Relaxed crystal structures

GdOs2B2 (Fddd), relaxed in r2SCAN:
{"group": "Fddd", "origin": 2, "cell": {"a": 6.674, "b": 8.958, "c": 9.834}, "sites": [["Gd", "8a", 0.125, 0.125, 0.125], ["Os", "16g", 0.125, 0.125, 0.4867], ["B", "16f", 0.125, 0.4359, 0.125]]}

GdOs4B4 (P42/n), relaxed in r2SCAN:
{"group": "P4_2/n", "origin": 2, "cell": {"a": 7.537, "c": 3.995}, "sites": [["Gd", "2b", 0.25, 0.25, 0.75], ["Os", "8g", 0.6045, 0.1423, 0.1361], ["B", "8g", 0.5865, 0.031, 0.638]]}

GdTa5Os4 (P4/m), relaxed in r2SCAN:
{"group": "P4/m", "cell": {"a": 7.319, "c": 3.181}, "sites": [["Gd", "1a", 0, 0, 0], ["Os", "4k", 0.3171, 0.106, 0.5], ["Ta", "4j", 0.2, 0.4009, 0], ["Ta", "1d", 0.5, 0.5, 0.5]]}

GdNb5Os4 (P4/m), relaxed in r2SCAN:
{"group": "P4/m", "cell": {"a": 7.307, "c": 3.201}, "sites": [["Gd", "1a", 0, 0, 0], ["Os", "4k", 0.3174, 0.1055, 0.5], ["Nb", "4j", 0.2013, 0.4014, 0], ["Nb", "1d", 0.5, 0.5, 0.5]]}

Gd2Ta9Os9 (I4/m), relaxed in r2SCAN:
{"group": "I4/m", "cell": {"a": 10.312, "c": 6.343}, "sites": [["Gd", "4d", 0, 0.5, 0.25], ["Ta", "2a", 0, 0, 0], ["Os", "2b", 0, 0, 0.5], ["Os", "8h", 0.2869, 0.107, 0], ["Os", "8h", 0.7845, 0.6049, 0], ["Ta", "16i", 0.1988, 0.9016, 0.2493]]}

GdTi2Os4B (P2/m), relaxed in r2SCAN:
{"group": "P2/m", "cell": {"a": 7.005, "b": 3.103, "c": 10.934, "beta": 95.61}, "sites": [["Gd", "2m", 0.1425, 0, 0.1996], ["Os", "2n", 0.1726, 0.5, 0.9513], ["Os", "2n", 0.4984, 0.5, 0.1882], ["Os", "2n", 0.8569, 0.5, 0.3152], ["Os", "2n", 0.2883, 0.5, 0.4329], ["B", "2m", 0.7347, 0, 0.1771], ["Ti", "1d", 0.5, 0, 0], ["Ti", "2m", 0.5808, 0, 0.3812], ["Ti", "1c", 0, 0, 0.5]]}

Gd2Ta11Os7 (P2/m), relaxed in r2SCAN:
{"group": "P2/m", "cell": {"a": 9.31, "b": 3.188, "c": 11.928, "beta": 102.12}, "sites": [["Gd", "2m", 0.1482, 0, 0.0994], ["Os", "2n", 0.8845, 0.5, 0.1165], ["Os", "2n", 0.1931, 0.5, 0.312], ["Os", "2n", 0.4133, 0.5, 0.0967], ["Os", "1f", 0, 0.5, 0.5], ["Ta", "1h", 0.5, 0.5, 0.5], ["Ta", "2n", 0.6947, 0.5, 0.3037], ["Ta", "2m", 0.4412, 0, 0.2969], ["Ta", "2m", 0.7548, 0, 0.5029], ["Ta", "2m", 0.0545, 0, 0.6964], ["Ta", "2m", 0.3527, 0, 0.8977]]}

GdMgOsB6 (P2/m), relaxed in r2SCAN:
{"group": "P2/m", "cell": {"a": 5.802, "b": 3.59, "c": 8.933, "beta": 98.55}, "sites": [["Gd", "2m", 0.1767, 0, 0.2012], ["Os", "2m", 0.6716, 0, 0.12], ["Mg", "2m", 0.7318, 0, 0.4252], ["B", "2n", 0.1256, 0.5, 0.958], ["B", "2n", 0.4011, 0.5, 0.0607], ["B", "2n", 0.8475, 0.5, 0.2447], ["B", "2n", 0.5268, 0.5, 0.2484], ["B", "2n", 0.0671, 0.5, 0.4162], ["B", "2n", 0.3958, 0.5, 0.4166]]}

GdTa4Os5 (P2/m), relaxed in r2SCAN:
{"group": "P2/m", "cell": {"a": 7.161, "b": 3.097, "c": 7.612, "beta": 93.92}, "sites": [["Gd", "1a", 0, 0, 0], ["Ta", "2m", 0.208, 0, 0.601], ["Ta", "2m", 0.3804, 0, 0.1984], ["Os", "1h", 0.5, 0.5, 0.5], ["Os", "2n", 0.0989, 0.5, 0.3297], ["Os", "2n", 0.3346, 0.5, 0.8706]]}
